Lu3O4At (P4/mmm)

Lu3O4At was built from La3O4At (P4/mmm; itself a constructed crystal) by replacing La by Lu.

We optimised the atoms and lattice with plane-wave HSE06 in VASP, keeping the symmetry. We then ran the hybrid LC-ωPBE (VASP) on the result. For comparison we relaxed it with r2SCAN (VASP) and the machine-learned potential PET-MAD-S 1.6.

Computing times, on virtual CPUs of a shared Intel Xeon server
Method | k-points | One run
HSE06 (VASP) | 3×3×2 | 7 min on 12 CPUs
r2SCAN (VASP) | 6×6×3 | 5.4 min on 1 CPU
LC-ωPBE (VASP) | 3×3×2 | 4.4 min on 8 CPUs
HSE06+BSE (VASP) | 7×7×3 | 18 min on 16 CPUs
PET-MAD-S 1.6 | n/a | under 1 s on 1 CPU
One run is the wall time to compute the 8-atom cell from scratch, at fixed geometry with those k-points, plus any analysis of its bands, orbitals and charges, which differs between methods. Semilocal runs correct the energies, forces and stresses of HSE06 (VASP) for a coarse k-mesh, and a single run's time leaves them out. The time of a method with +BSE in its name includes its semilocal bands and screening, but not the run whose gap it borrows.

Spin-orbit coupling splits the 6p bands of At by 2 eV or more, so the gaps, masses and densities of states of a method without it are rough. Optical values are for the mean permittivity over polarisations, from direct transitions, broadened by 0.1 eV or more, and lack excitons, local fields and phonons. They have a k-mesh of their own (12×12×6), which can leave them a few per cent off. For LC-ωPBE they come from the transitions of r2SCAN, all moved by the difference between the direct gaps, which can jump by a few tenths of an eV where that gap changes its k-point or its bands. The onset of absorption is not the band gap. In tests on known crystals, it was typically 23% too low in PBEsol and 8% too low in r2SCAN. For HSE06 they come from its own bands, often on a coarser mesh. In tests on transparent crystals, the index at 589 nm was typically 11% too high in PBEsol and 6% too high in r2SCAN, and 3 or 4% off with the hybrid HSE06. LC-ωPBE is a long-range-corrected hybrid that was made for molecules, and leaves out a solid's screening. LC-ωPBE typically makes a semiconductor's gap 4.5 eV too wide. The HSE06 k-mesh is coarse, which can put its gap about 0.1 eV off.

Property | Method and value
Band gap (eV) | HSE06 gives 2.76, r2SCAN gives 1.81, LC-ωPBE gives 7.98
Formation energy (eV/atom) | HSE06 gives −3.252, r2SCAN gives −3.369
Volume per atom (Å³) | HSE06 gives 17.69, r2SCAN gives 17.53, PET-MAD-S 1.6 gives 17.28
Onset of strong absorption (10 per μm), in eV | r2SCAN gives 3.69, LC-ωPBE gives 9.19
Reflectance at 589 nm (%) | HSE06 gives 14.0, r2SCAN gives 16.5, LC-ωPBE gives 8.3
Refractive index at 589 nm | HSE06 gives 2.19, r2SCAN gives 2.37, LC-ωPBE gives 1.81

In HSE06 the gap is direct. Excitons were added by the Bethe-Salpeter equation (HSE06+BSE, in VASP), on r2SCAN bands moved rigidly to the gap of HSE06. The equation's k-mesh and limited bands can put its refractive index 5% off, or 10% near the absorption edge. HSE06's gap is often 1 to 3 eV too narrow in a wide-gap crystal, and about 1 eV in a thin film, which puts the excitons too low by as much, and an index up to 15% too high. In HSE06+BSE, the mean refractive index at 589 nm is 2.37.

At 0 K, PET-MAD-S 1.6 finds a vibration that is very soft or unstable.

{"space_group": "P4/mmm (No. 123)", "abc_angstrom": [3.9, 3.9, 9.305], "angles": [90, 90, 90], "sites": [["O", "4i", 0, 0.5, 0.1451], ["Lu", "1a", 0, 0, 0], ["Lu", "2h", 0.5, 0.5, 0.2377], ["At", "1b", 0, 0, 0.5]]}